Relaxed structures from a DFT study of interstitial He at the 1/2⟨110⟩ 60° dislocation in Rh (Fm-3m)

They can include metastable forms and reference structures, such as a clean host or a free molecule. Learned potentials proposed many of the starting structures, and made any amorphous part.

The defect in the dipole's cell (HeRh630), relaxed in PBEsol with the first 426 atoms held:
631
Lattice="40.6923 0 -0.6684 1.2043 26.2167 0.6924 0 0 8.0214" pbc="T T T"
Rh 39.639 9.877 -0.299
Rh 22.783 5.244 -0.15
Rh 38.204 7.618 -0.202
Rh 35.098 9.699 -0.171
Rh 36.579 11.949 -0.233
Rh 33.828 0.95 -0.06
Rh 35.337 3.162 -0.056
Rh 27.461 5.187 -0.125
Rh 32.133 5.243 -0.098
Rh 36.815 5.379 -0.078
Rh 24.398 7.395 -0.107
Rh 29.011 7.377 -0.102
Rh 19.806 7.525 -0.113
Rh 33.62 7.463 -0.122
Rh 25.966 9.565 -0.075
Rh 30.534 9.587 -0.102
Rh 21.406 9.667 -0.066
Rh 38.6 1.124 0.007
Rh 40.088 3.338 0.003
Rh 2.021 7.829 0.24
Rh 0.868 5.543 0.703
Rh 38.303 25.131 0.701
Rh 2.701 1.299 0.774
Rh 40.088 20.876 0.786
Rh 41.566 23.092 0.764
Rh 7.524 1.367 0.937
Rh 4.237 3.482 0.891
Rh 40.325 14.306 0.942
Rh 38.699 18.637 0.91
Rh 17.13 1.117 1.041
Rh 12.33 1.321 1.006
Rh 9.119 3.534 1.036
Rh 40.47 7.722 1.049
Rh 38.845 12.043 1.031
Rh 37.264 16.377 1.008
Rh 18.78 3.206 1.115
Rh 13.991 3.427 1.091
Rh 5.761 5.64 1.101
Rh 37.373 9.78 1.11
Rh 35.793 14.118 1.095
Rh 25.124 5.201 1.198
Rh 29.797 5.202 1.227
Rh 20.435 5.313 1.179
Rh 34.471 5.305 1.249
Rh 15.682 5.508 1.171
Rh 10.679 5.668 1.161
Rh 22.096 7.448 1.227
Rh 26.704 7.371 1.234
Rh 31.317 7.41 1.23
Rh 35.918 7.533 1.186
Rh 17.535 7.624 1.223
Rh 13.092 7.872 1.235
Rh 32.817 9.634 1.207
Rh 34.31 11.87 1.167
Rh 36.211 1.033 1.312
Rh 32.972 3.09 1.255
Rh 37.709 3.246 1.306
Rh 39.172 5.462 1.281
Rh 8.712 7.89 1.279
Rh 23.683 9.601 1.267
Rh 28.251 9.561 1.252
Rh 19.139 9.757 1.275
Rh 14.644 9.988 1.295
Rh 10.167 10.113 1.344
Rh 16.198 12.118 1.341
Rh 4.257 7.856 1.431
Rh 5.706 10.07 1.444
Rh 7.198 12.293 1.428
Rh 11.697 12.292 1.371
Rh 17.765 14.255 1.383
Rh 13.247 14.443 1.402
Rh 8.709 14.504 1.432
Rh 14.805 16.59 1.442
Rh 2.382 25.305 1.436
Rh 2.685 12.212 1.54
Rh 4.172 14.444 1.496
Rh 1.112 16.556 1.548
Rh 5.676 16.668 1.478
Rh 10.244 16.691 1.451
Rh 2.59 18.792 1.498
Rh 7.199 18.879 1.478
Rh 11.812 18.861 1.483
Rh 4.077 21.012 1.474
Rh 13.427 21.012 1.526
Rh 8.749 21.069 1.501
Rh 5.6 23.218 1.488
Rh 7.151 25.407 1.544
Rh 1.209 9.975 1.613
Rh 15.054 23.141 1.586
Rh 10.326 23.24 1.551
Rh 11.919 25.398 1.622
Rh 16.687 25.248 1.658
Rh 0.304 1.219 2.051
Rh 1.797 3.434 2.077
Rh 37.731 20.793 2.1
Rh 39.194 23.009 2.075
Rh 40.692 25.222 2.07
Rh 5.11 1.342 2.204
Rh 40.986 18.722 2.196
Rh 9.931 1.367 2.315
Rh 6.673 3.512 2.323
Rh 3.327 5.594 2.303
Rh 41.111 12.137 2.288
Rh 39.531 16.474 2.272
Rh 14.732 1.227 2.363
Rh 16.392 3.313 2.441
Rh 11.568 3.517 2.406
Rh 39.639 9.877 2.374
Rh 36.579 11.949 2.441
Rh 38.059 14.212 2.351
Rh 22.783 5.244 2.524
Rh 27.461 5.187 2.549
Rh 18.073 5.403 2.511
Rh 13.223 5.612 2.504
Rh 8.193 5.663 2.482
Rh 38.204 7.618 2.472
Rh 35.098 9.699 2.502
Rh 33.828 0.95 2.613
Rh 35.337 3.162 2.617
Rh 32.133 5.243 2.576
Rh 36.815 5.379 2.596
Rh 24.398 7.395 2.567
Rh 29.011 7.377 2.572
Rh 19.806 7.525 2.561
Rh 33.62 7.463 2.552
Rh 15.296 7.746 2.563
Rh 10.905 7.923 2.589
Rh 25.966 9.565 2.599
Rh 30.534 9.587 2.572
Rh 21.406 9.667 2.608
Rh 16.886 9.868 2.619
Rh 38.6 1.124 2.681
Rh 40.088 3.338 2.677
Rh 6.492 7.859 2.666
Rh 7.936 10.096 2.723
Rh 12.404 10.082 2.652
Rh 18.446 12.002 2.666
Rh 13.949 12.223 2.691
Rh 9.446 12.31 2.731
Rh 15.511 14.36 2.73
Rh 4.946 12.263 2.812
Rh 6.442 14.485 2.795
Rh 10.978 14.492 2.751
Rh 3.393 16.621 2.843
Rh 7.96 16.694 2.798
Rh 12.528 16.655 2.783
Rh 4.893 18.845 2.82
Rh 14.114 18.809 2.823
Rh 9.506 18.885 2.816
Rh 1.739 20.95 2.801
Rh 6.413 21.054 2.822
Rh 3.238 23.165 2.794
Rh 4.764 25.371 2.82
Rh 2.021 7.829 2.913
Rh 3.464 10.04 2.855
Rh 1.901 14.385 2.884
Rh 15.775 20.943 2.871
Rh 11.086 21.055 2.852
Rh 7.963 23.243 2.859
Rh 12.687 23.206 2.908
Rh 9.538 25.418 2.928
Rh 14.3 25.339 2.979
Rh 2.701 1.299 3.447
Rh 0.868 5.543 3.376
Rh 41.566 23.092 3.438
Rh 38.303 25.131 3.375
Rh 40.088 20.876 3.459
Rh 7.524 1.367 3.611
Rh 4.237 3.482 3.565
Rh 40.325 14.306 3.616
Rh 38.699 18.637 3.584
Rh 17.13 1.117 3.714
Rh 12.33 1.321 3.679
Rh 9.119 3.534 3.71
Rh 40.47 7.722 3.722
Rh 38.845 12.043 3.705
Rh 37.264 16.377 3.682
Rh 18.78 3.206 3.788
Rh 13.991 3.427 3.765
Rh 15.682 5.508 3.845
Rh 5.761 5.64 3.775
Rh 10.679 5.668 3.835
Rh 37.373 9.78 3.784
Rh 34.31 11.87 3.84
Rh 35.793 14.118 3.769
Rh 32.972 3.09 3.929
Rh 25.124 5.201 3.871
Rh 29.797 5.202 3.901
Rh 20.435 5.313 3.852
Rh 34.471 5.305 3.923
Rh 22.096 7.448 3.901
Rh 26.704 7.371 3.908
Rh 31.317 7.41 3.904
Rh 35.918 7.533 3.86
Rh 17.535 7.624 3.897
Rh 13.092 7.872 3.909
Rh 23.683 9.601 3.941
Rh 28.251 9.561 3.926
Rh 32.817 9.634 3.881
Rh 19.139 9.757 3.949
Rh 36.211 1.033 3.985
Rh 37.709 3.246 3.98
Rh 39.172 5.462 3.955
Rh 8.712 7.89 3.953
Rh 14.644 9.988 3.969
Rh 10.167 10.113 4.018
Rh 16.198 12.118 4.015
Rh 11.697 12.292 4.044
Rh 4.257 7.856 4.105
Rh 5.706 10.07 4.117
Rh 7.198 12.293 4.102
Rh 17.765 14.255 4.057
Rh 13.247 14.443 4.076
Rh 8.709 14.504 4.106
Rh 14.805 16.59 4.116
Rh 10.244 16.691 4.125
Rh 4.077 21.012 4.148
Rh 2.382 25.305 4.11
Rh 2.685 12.212 4.213
Rh 4.172 14.444 4.17
Rh 1.112 16.556 4.222
Rh 5.676 16.668 4.152
Rh 2.59 18.792 4.172
Rh 7.199 18.879 4.152
Rh 11.812 18.861 4.156
Rh 13.427 21.012 4.2
Rh 8.749 21.069 4.175
Rh 5.6 23.218 4.161
Rh 10.326 23.24 4.225
Rh 7.151 25.407 4.217
Rh 1.209 9.975 4.286
Rh 15.054 23.141 4.26
Rh 16.687 25.248 4.332
Rh 11.919 25.398 4.295
Rh 0.304 1.219 4.725
Rh 39.194 23.009 4.749
Rh 40.692 25.222 4.744
Rh 1.797 3.434 4.751
Rh 37.731 20.793 4.774
Rh 5.11 1.342 4.877
Rh 39.531 16.474 4.946
Rh 40.986 18.722 4.87
Rh 14.732 1.227 5.036
Rh 9.931 1.367 4.989
Rh 6.672 3.512 4.996
Rh 3.327 5.594 4.977
Rh 39.639 9.877 5.048
Rh 41.111 12.137 4.962
Rh 38.059 14.212 5.025
Rh 16.392 3.313 5.115
Rh 11.568 3.517 5.079
Rh 38.204 7.618 5.146
Rh 36.579 11.949 5.114
Rh 22.783 5.244 5.198
Rh 27.461 5.187 5.223
Rh 32.133 5.243 5.25
Rh 18.073 5.403 5.184
Rh 13.223 5.612 5.177
Rh 8.193 5.663 5.156
Rh 24.398 7.395 5.241
Rh 29.011 7.377 5.246
Rh 19.806 7.525 5.234
Rh 33.62 7.463 5.226
Rh 15.296 7.746 5.237
Rh 30.534 9.587 5.246
Rh 35.098 9.699 5.176
Rh 33.828 0.95 5.287
Rh 35.337 3.162 5.291
Rh 40.088 3.338 5.35
Rh 36.815 5.379 5.27
Rh 6.492 7.859 5.34
Rh 10.905 7.923 5.263
Rh 25.966 9.565 5.272
Rh 21.406 9.667 5.282
Rh 16.886 9.868 5.293
Rh 12.404 10.082 5.325
Rh 18.446 12.002 5.34
Rh 38.6 1.124 5.354
Rh 7.936 10.096 5.397
Rh 13.949 12.223 5.365
Rh 9.446 12.31 5.404
Rh 15.511 14.36 5.403
Rh 10.978 14.492 5.425
Rh 3.464 10.04 5.529
Rh 4.946 12.263 5.486
Rh 6.442 14.485 5.469
Rh 3.393 16.621 5.517
Rh 7.96 16.694 5.472
Rh 12.528 16.655 5.456
Rh 4.893 18.845 5.494
Rh 14.114 18.809 5.497
Rh 9.506 18.885 5.49
Rh 1.739 20.95 5.475
Rh 15.775 20.943 5.544
Rh 6.413 21.054 5.496
Rh 11.086 21.055 5.526
Rh 3.238 23.165 5.468
Rh 7.963 23.243 5.533
Rh 4.764 25.371 5.494
Rh 2.021 7.829 5.587
Rh 1.901 14.385 5.557
Rh 12.687 23.206 5.582
Rh 9.538 25.418 5.602
Rh 14.3 25.339 5.653
Rh 0.868 5.543 6.05
Rh 38.303 25.131 6.049
Rh 2.701 1.299 6.121
Rh 40.088 20.876 6.133
Rh 41.566 23.092 6.112
Rh 4.237 3.482 6.239
Rh 7.524 1.367 6.284
Rh 40.325 14.306 6.29
Rh 38.699 18.637 6.258
Rh 17.13 1.117 6.388
Rh 12.33 1.321 6.353
Rh 13.991 3.427 6.438
Rh 9.119 3.534 6.383
Rh 5.761 5.64 6.449
Rh 40.47 7.722 6.396
Rh 38.845 12.043 6.378
Rh 35.793 14.118 6.442
Rh 37.264 16.377 6.356
Rh 18.78 3.206 6.462
Rh 25.124 5.201 6.545
Rh 20.435 5.313 6.526
Rh 15.682 5.508 6.518
Rh 10.679 5.668 6.509
Rh 35.918 7.533 6.533
Rh 37.373 9.78 6.457
Rh 34.31 11.87 6.514
Rh 32.972 3.09 6.603
Rh 29.797 5.202 6.575
Rh 34.471 5.305 6.596
Rh 39.172 5.462 6.629
Rh 22.096 7.448 6.574
Rh 26.704 7.371 6.581
Rh 31.317 7.41 6.577
Rh 17.535 7.624 6.571
Rh 8.712 7.89 6.627
Rh 13.092 7.872 6.583
Rh 23.683 9.601 6.614
Rh 28.251 9.561 6.599
Rh 32.817 9.634 6.554
Rh 19.139 9.757 6.622
Rh 14.644 9.988 6.643
Rh 36.211 1.033 6.659
Rh 37.709 3.246 6.654
Rh 10.167 10.113 6.691
Rh 16.198 12.118 6.689
Rh 11.697 12.292 6.718
Rh 17.765 14.255 6.731
Rh 4.257 7.856 6.778
Rh 5.706 10.071 6.791
Rh 7.198 12.293 6.775
Rh 4.172 14.444 6.843
Rh 13.247 14.443 6.75
Rh 8.709 14.504 6.78
Rh 14.805 16.59 6.79
Rh 5.676 16.668 6.826
Rh 10.244 16.691 6.799
Rh 2.59 18.792 6.846
Rh 7.199 18.879 6.826
Rh 11.812 18.861 6.83
Rh 4.077 21.012 6.821
Rh 8.749 21.069 6.848
Rh 5.6 23.218 6.835
Rh 2.382 25.305 6.784
Rh 2.685 12.212 6.887
Rh 1.112 16.556 6.895
Rh 13.427 21.012 6.874
Rh 15.054 23.141 6.934
Rh 10.326 23.24 6.898
Rh 7.151 25.407 6.891
Rh 1.209 9.975 6.96
Rh 16.687 25.248 7.006
Rh 11.919 25.398 6.969
Rh 0.304 1.219 7.398
Rh 1.797 3.434 7.424
Rh 37.731 20.793 7.447
Rh 39.194 23.009 7.422
Rh 40.692 25.222 7.417
Rh 40.986 18.722 7.544
Rh 5.11 1.342 7.551
Rh 41.111 12.137 7.635
Rh 39.531 16.474 7.62
Rh 14.732 1.227 7.71
Rh 9.931 1.367 7.662
Rh 6.672 3.512 7.67
Rh 3.327 5.594 7.651
Rh 38.059 14.212 7.698
Rh 16.392 3.313 7.788
Rh 11.568 3.517 7.753
Rh 8.193 5.663 7.829
Rh 18.073 5.403 7.858
Rh 13.223 5.612 7.851
Rh 15.296 7.746 7.911
Rh 10.905 7.924 7.936
Rh 6.492 7.859 8.014
Rh 16.886 9.868 7.967
Rh 12.404 10.082 7.999
Rh 18.446 12.002 8.014
Rh 13.949 12.223 8.038
Rh 7.936 10.096 8.07
Rh 9.446 12.31 8.078
Rh 15.511 14.36 8.078
Rh 6.442 14.485 8.143
Rh 10.978 14.492 8.1
Rh 7.96 16.694 8.146
Rh 12.528 16.655 8.131
Rh 1.739 20.95 8.149
Rh 3.238 23.165 8.142
Rh 3.464 10.04 8.202
Rh 4.946 12.263 8.16
Rh 1.901 14.385 8.232
Rh 3.393 16.621 8.191
Rh 4.893 18.845 8.168
Rh 14.114 18.809 8.171
Rh 9.506 18.885 8.164
Rh 15.775 20.943 8.219
Rh 6.413 21.054 8.171
Rh 11.086 21.055 8.2
Rh 7.963 23.243 8.207
Rh 4.764 25.371 8.168
Rh 12.687 23.206 8.256
Rh 14.3 25.339 8.327
Rh 9.538 25.418 8.276
Rh 19.517 1.021 -0.284
Rh 24.286 0.848 -0.24
Rh 29.048 0.837 -0.159
Rh 25.886 3.008 -0.171
Rh 21.157 3.119 -0.21
Rh 33.531 14.037 -0.166
Rh 30.606 3.036 -0.109
Rh 27.505 11.74 -0.058
Rh 32.042 11.806 -0.121
Rh 29.023 13.943 -0.053
Rh 22.963 11.816 -0.027
Rh 24.519 13.96 0.004
Rh 26.068 16.111 0.032
Rh 27.569 18.314 0.078
Rh 23.165 18.425 0.139
Rh 24.919 20.507 0.259
Rh 30.541 20.617 0.321
Rh 22.178 22.862 0.276
Rh 27.101 22.718 0.379
Rh 23.86 24.939 0.372
Rh 32.006 22.785 0.519
Rh 28.692 24.871 0.454
Rh 33.518 24.964 0.611
Rh 35.346 20.714 0.678
Rh 36.818 22.918 0.707
Rh 26.665 0.819 1.131
Rh 21.904 0.925 1.07
Rh 23.526 3.045 1.144
Rh 34.201 18.425 1.127
Rh 31.444 0.886 1.235
Rh 28.244 3.006 1.195
Rh 31.273 13.98 1.237
Rh 32.76 16.204 1.188
Rh 25.233 11.76 1.297
Rh 29.773 11.763 1.254
Rh 20.702 11.9 1.32
Rh 26.774 13.921 1.316
Rh 28.295 16.128 1.329
Rh 22.267 14.046 1.357
Rh 23.823 16.177 1.396
Rh 19.337 16.395 1.429
Rh 25.378 18.287 1.442
Rh 29.753 18.389 1.373
Rh 20.94 18.53 1.485
Rh 16.408 18.727 1.488
Rh 18.092 20.855 1.54
Rh 28.072 20.571 1.592
Rh 22.749 20.659 1.573
Rh 19.785 22.961 1.606
Rh 24.591 22.738 1.652
Rh 26.263 24.865 1.744
Rh 21.457 25.051 1.683
Rh 32.912 20.662 1.791
Rh 29.553 22.73 1.759
Rh 31.106 24.91 1.867
Rh 34.423 22.828 1.982
Rh 35.909 25.038 2.002
Rh 36.44 18.531 2.33
Rh 24.29 0.843 2.435
Rh 19.517 1.022 2.39
Rh 35.01 16.278 2.433
Rh 29.054 0.839 2.517
Rh 25.884 3.008 2.504
Rh 21.157 3.118 2.463
Rh 33.532 14.036 2.507
Rh 30.606 3.035 2.565
Rh 27.505 11.74 2.616
Rh 22.963 11.817 2.647
Rh 32.043 11.803 2.552
Rh 29.021 13.949 2.622
Rh 30.522 16.17 2.602
Rh 31.976 18.379 2.599
Rh 24.518 13.963 2.677
Rh 20.018 14.149 2.709
Rh 26.066 16.107 2.706
Rh 21.584 16.285 2.753
Rh 17.078 16.498 2.774
Rh 27.54 18.336 2.759
Rh 23.173 18.41 2.805
Rh 18.689 18.637 2.825
Rh 25.511 20.566 2.872
Rh 20.427 20.761 2.885
Rh 17.415 23.057 2.935
Rh 30.495 20.608 2.985
Rh 27.084 22.682 3.026
Rh 22.167 22.863 2.952
Rh 23.852 24.948 3.042
Rh 19.069 25.151 3.008
Rh 28.686 24.867 3.134
Rh 31.989 22.774 3.191
Rh 33.511 24.959 3.285
Rh 35.368 20.714 3.353
Rh 36.823 22.921 3.38
Rh 21.905 0.926 3.746
Rh 26.666 0.818 3.805
Rh 23.525 3.048 3.818
Rh 34.202 18.427 3.797
Rh 31.441 0.883 3.909
Rh 28.243 3.006 3.869
Rh 29.773 11.761 3.926
Rh 31.274 13.978 3.907
Rh 32.761 16.203 3.86
Rh 25.232 11.76 3.971
Rh 20.701 11.901 3.993
Rh 26.773 13.923 3.993
Rh 22.266 14.045 4.032
Rh 28.293 16.137 3.998
Rh 29.743 18.382 4.047
Rh 23.822 16.177 4.07
Rh 19.338 16.396 4.103
Rh 25.362 18.289 4.118
Rh 20.945 18.529 4.154
Rh 16.408 18.727 4.162
Rh 27.996 20.561 4.243
Rh 22.786 20.662 4.192
Rh 18.084 20.855 4.215
Rh 24.604 22.749 4.301
Rh 19.784 22.962 4.279
Rh 29.531 22.707 4.436
Rh 26.27 24.861 4.42
Rh 21.458 25.052 4.356
Rh 32.925 20.659 4.455
Rh 31.095 24.9 4.539
Rh 34.429 22.828 4.653
Rh 35.911 25.039 4.674
Rh 36.438 18.533 5.005
Rh 24.289 0.847 5.108
Rh 19.517 1.021 5.065
Rh 21.157 3.119 5.138
Rh 35.009 16.278 5.107
Rh 29.045 0.833 5.188
Rh 25.885 3.008 5.177
Rh 30.604 3.034 5.238
Rh 32.042 11.806 5.227
Rh 33.531 14.036 5.181
Rh 27.504 11.741 5.29
Rh 22.963 11.817 5.32
Rh 29.022 13.943 5.294
Rh 30.523 16.16 5.27
Rh 31.984 18.371 5.261
Rh 24.518 13.961 5.352
Rh 20.017 14.146 5.383
Rh 26.064 16.118 5.376
Rh 21.583 16.288 5.426
Rh 17.079 16.498 5.448
Rh 27.536 18.349 5.453
Rh 23.174 18.426 5.48
Rh 18.686 18.634 5.497
Rh 25.078 20.509 5.49
Rh 20.426 20.761 5.543
Rh 22.173 22.866 5.621
Rh 17.415 23.057 5.609
Rh 30.554 20.596 5.656
Rh 27.047 22.643 5.698
Rh 23.858 24.942 5.712
Rh 19.069 25.151 5.681
Rh 28.673 24.854 5.806
Rh 32.013 22.78 5.862
Rh 35.354 20.714 6.025
Rh 33.519 24.964 5.957
Rh 36.82 22.919 6.054
Rh 21.906 0.922 6.418
Rh 26.66 0.818 6.478
Rh 23.526 3.046 6.491
Rh 28.244 3.006 6.542
Rh 32.759 16.204 6.536
Rh 34.201 18.425 6.473
Rh 31.448 0.891 6.583
Rh 25.232 11.76 6.644
Rh 29.773 11.762 6.601
Rh 31.273 13.98 6.582
Rh 20.701 11.9 6.667
Rh 26.772 13.926 6.664
Rh 22.266 14.047 6.707
Rh 28.296 16.128 6.666
Rh 23.816 16.171 6.744
Rh 29.777 18.335 6.698
Rh 19.338 16.396 6.777
Rh 25.362 18.274 6.801
Rh 20.941 18.531 6.828
Rh 16.408 18.728 6.835
Rh 28.319 20.543 6.906
Rh 22.729 20.663 6.868
Rh 18.106 20.856 6.886
Rh 24.603 22.746 6.977
Rh 19.79 22.963 6.954
Rh 21.458 25.05 7.031
Rh 32.935 20.663 7.139
Rh 29.603 22.762 7.115
Rh 26.261 24.851 7.09
Rh 31.124 24.922 7.212
He 26.54 20.554 7.321
Rh 34.43 22.833 7.328
Rh 35.913 25.041 7.349
Rh 36.437 18.533 7.679
Rh 35.009 16.278 7.781
Rh 31.979 18.382 7.948
Rh 30.522 16.161 7.953
Rh 20.016 14.144 8.056
Rh 21.582 16.288 8.102
Rh 17.078 16.498 8.122
Rh 18.684 18.633 8.172
Rh 20.425 20.761 8.23
Rh 17.416 23.056 8.282
Rh 19.069 25.15 8.355
